Relaxed structures from a DFT study of the aqueous cleavage of the Si-O bond of Si(CH(CH3)2)(OH)2-OSiH3 (a cluster model of a low-k film or a silane's monolayer) by HF; 3 further explicit waters

They can include metastable forms and fragments. Learned potentials proposed many of the starting structures.

The reactants' complex (3 C, 1 F, 19 H, 6 O and 2 Si atoms, singlet), relaxed in B3LYP-D4 in a continuum of water:
31
pbc="F F F"
C -0.042 -2.225 2.594
C -1.007 -1.255 1.887
C -2.253 -1.983 1.353
Si -0.157 -0.266 0.563
O -1.153 0.856 -0.132
O 0.425 -1.282 -0.589
O 1.053 0.608 1.239
Si 2.619 1.099 1.214
F 0.612 -0.2 -3.072
O 0.223 3.096 -0.891
O -2.062 0.264 -2.589
O 1.664 1.873 -2.698
H 0.833 -1.704 3.015
H -0.551 -2.748 3.421
H 0.33 -2.995 1.897
H -1.341 -0.504 2.629
H -2.781 -2.503 2.169
H -1.98 -2.742 0.601
H -2.967 -1.288 0.882
H -1.598 0.614 -0.989
H 0.557 -0.941 -1.501
H 3.171 1.013 -0.161
H 2.685 2.502 1.685
H 3.423 0.239 2.116
H 1.118 0.774 -2.901
H -0.381 3.751 -1.273
H -0.353 2.361 -0.566
H -1.171 0.034 -2.931
H -2.579 -0.553 -2.663
H 1.124 2.382 -2.008
H 2.537 1.722 -2.3

The products' complex (3 C, 1 F, 19 H, 6 O and 2 Si atoms, singlet), relaxed in B3LYP-D4 in a continuum of water:
31
pbc="F F F"
C 1.336 1.228 2.942
C 1.043 0.091 1.944
C 1.902 -1.154 2.229
Si 1.183 0.654 0.181
O 0.967 -0.534 -0.932
O 0.197 1.924 -0.083
O -1.47 -1.561 -0.722
Si -2.038 -2.45 0.556
F 2.71 1.128 -0.115
O 0.996 0.34 -3.58
O -0.828 2.075 -2.58
O -2.859 0.377 -1.849
H 0.689 2.103 2.774
H 1.171 0.882 3.976
H 2.383 1.563 2.869
H -0.021 -0.193 2.058
H 1.651 -1.99 1.558
H 1.751 -1.496 3.266
H 2.977 -0.936 2.107
H 0.084 -0.997 -0.893
H -0.163 2.076 -0.995
H -3.145 -3.343 0.13
H -0.896 -3.257 1.039
H -2.529 -1.564 1.641
H -2.194 1.052 -2.131
H 0.649 -0.344 -4.172
H 1.06 -0.091 -2.697
H -0.938 2.903 -3.072
H -0.191 1.517 -3.099
H -3.437 0.836 -1.22
H -2.041 -0.84 -1.129

An intermediate (3 C, 1 F, 19 H, 6 O and 2 Si atoms, singlet), relaxed in B3LYP-D4 in a continuum of water:
31
pbc="F F F"
C 0.036 2.114 -0.297
C -0.026 1.012 -1.371
C -1.451 0.461 -1.518
Si 1.327 -0.284 -1.086
O 1.535 -1.532 -2.2
O 2.347 -0.138 0.273
O 0.3 -1.416 -0.109
Si -0.205 -2.935 -0.5
F 2.52 0.683 -1.984
O -0.575 -0.65 2.12
O 1.623 0.466 2.783
O -2.554 1.035 1.966
H -0.177 1.712 0.705
H 1.028 2.593 -0.254
H -0.707 2.906 -0.498
H 0.241 1.481 -2.334
H -1.514 -0.32 -2.293
H -2.153 1.265 -1.802
H -1.818 0.019 -0.58
H 2.121 -1.3 -2.934
H 1.961 0.298 1.86
H -0.967 -2.984 -1.771
H 0.909 -3.914 -0.562
H -1.121 -3.358 0.594
H -3.419 0.605 2.069
H -1.35 -0.001 2.033
H -0.254 -0.945 1.165
H 0.23 -0.146 2.51
H 1.571 1.431 2.869
H -2.574 1.429 1.079
H 3.117 0.412 0.067

An intermediate (3 C, 1 F, 19 H, 6 O and 2 Si atoms, singlet), relaxed in B3LYP-D4 in a continuum of water:
31
pbc="F F F"
C 2.64 -1.15 -0.784
C 1.134 -1.46 -0.862
C 0.886 -2.884 -1.382
Si 0.285 -1.086 0.775
O -1.382 -0.884 0.753
O 1.158 -0.511 2.079
O 0.322 0.866 0.296
Si 0.925 2.128 1.228
F 0.195 -2.667 1.397
O -2.883 1.274 1.497
O -0.846 1.552 -1.877
O -2.935 2.809 -0.747
H 2.833 -0.108 -0.487
H 3.124 -1.316 -1.762
H 3.145 -1.804 -0.053
H 0.689 -0.762 -1.592
H -0.188 -3.122 -1.442
H 1.311 -3.003 -2.394
H 1.358 -3.639 -0.734
H -1.871 -1.687 0.99
H 1.356 -1.168 2.761
H 0.236 2.198 2.533
H 2.386 2.004 1.398
H 0.621 3.351 0.447
H -2.467 1.693 2.265
H -2.297 0.512 1.264
H -2.968 2.286 0.096
H -0.141 1.115 -0.585
H -1.146 0.766 -2.36
H -3.807 2.692 -1.155
H -1.674 2.008 -1.562
